Relaxed crystal structures

Na2AgSiO4 (P4/nmm), relaxed in r2SCAN:
{"group": "P4/nmm", "origin": 2, "cell": {"a": 6.813, "c": 4.931}, "sites": [["Na", "4e", 0, 0, 0.5], ["Ag", "2c", 0.25, 0.25, 0.1174], ["Si", "2a", 0.75, 0.25, 0], ["O", "8i", 0.25, 0.5595, 0.2024]]}

Na2AgSiO4 (C2/c), relaxed in r2SCAN:
{"group": "C2/c", "cell": {"a": 11.304, "b": 4.299, "c": 9.741, "beta": 115.24}, "sites": [["Na", "8f", 0.2522, 0.9561, 0.3742], ["Ag", "4a", 0, 0, 0], ["Si", "4e", 0, 0.4807, 0.25], ["O", "8f", 0.102, 0.273, 0.2083], ["O", "8f", 0.0914, 0.3125, 0.8987]]}

Li2AgSiO4 (I-42m), relaxed in r2SCAN:
{"group": "I-42m", "cell": {"a": 4.669, "c": 7.921}, "sites": [["Li", "4d", 0, 0.5, 0.25], ["Ag", "2b", 0, 0, 0.5], ["Si", "2a", 0, 0, 0], ["O", "8i", 0.2008, 0.2008, 0.1206]]}

Li2AgSiO4 (C2/c), relaxed in r2SCAN:
{"group": "C2/c", "cell": {"a": 9.742, "b": 4.387, "c": 9.289, "beta": 116.49}, "sites": [["Li", "8f", 0.2464, 0.909, 0.3701], ["Ag", "4a", 0, 0, 0], ["Si", "4e", 0, 0.446, 0.25], ["O", "8f", 0.1268, 0.2341, 0.2254], ["O", "8f", 0.0992, 0.3464, 0.9081]]}

Li2AgSiO4 (C2/c), relaxed in HSE06:
{"group": "C2/c", "cell": {"a": 9.793, "b": 4.373, "c": 9.287, "beta": 116.62}, "sites": [["Li", "8f", 0.2461, 0.908, 0.3697], ["Ag", "4a", 0, 0, 0], ["Si", "4e", 0, 0.448, 0.25], ["O", "8f", 0.125, 0.2346, 0.2239], ["O", "8f", 0.0984, 0.3429, 0.908]]}

Li2CuSiO4 (C2/c), relaxed in r2SCAN:
{"group": "C2/c", "cell": {"a": 9.947, "b": 4.005, "c": 9.08, "beta": 115.76}, "sites": [["Li", "8f", 0.2485, 0.9043, 0.3706], ["Cu", "4a", 0, 0, 0], ["Si", "4e", 0, 0.4481, 0.25], ["O", "8f", 0.1176, 0.2175, 0.212], ["O", "8f", 0.0954, 0.3261, 0.9117]]}

Li2AuSiO4 (C2/c), relaxed in r2SCAN:
{"group": "C2/c", "cell": {"a": 9.786, "b": 4.426, "c": 9.257, "beta": 116.19}, "sites": [["Li", "8f", 0.2464, 0.9181, 0.3711], ["Au", "4a", 0, 0, 0], ["Si", "4e", 0, 0.451, 0.25], ["O", "8f", 0.1252, 0.2405, 0.2228], ["O", "8f", 0.1008, 0.3419, 0.9069]]}

Li2AgSiO4 (P42/m), relaxed in r2SCAN:
{"group": "P4_2/m", "cell": {"a": 4.307, "c": 9.418}, "sites": [["Li", "2f", 0.5, 0.5, 0.25], ["Li", "2c", 0, 0.5, 0], ["Ag", "2d", 0, 0.5, 0.5], ["Si", "2e", 0, 0, 0.25], ["O", "8k", 0.2077, 0.2321, 0.1496]]}

Li2AgSiO4 (Pc), relaxed in r2SCAN:
{"group": "Pc", "cell": {"a": 4.751, "b": 5.765, "c": 7.95, "beta": 125.74}, "sites": [["Li", "2a", 0, 0.1978, 0], ["Li", "2a", 0.2695, 0.3405, 0.7655], ["Ag", "2a", 0.4527, 0.1367, 0.4867], ["Si", "2a", 0.7715, 0.3467, 0.2584], ["O", "2a", 0.1, 0.3578, 0.2421], ["O", "2a", 0.4509, 0.2206, 0.0491], ["O", "2a", 0.6752, 0.3932, 0.7801], ["O", "2a", 0.9128, 0.1731, 0.4635]]}
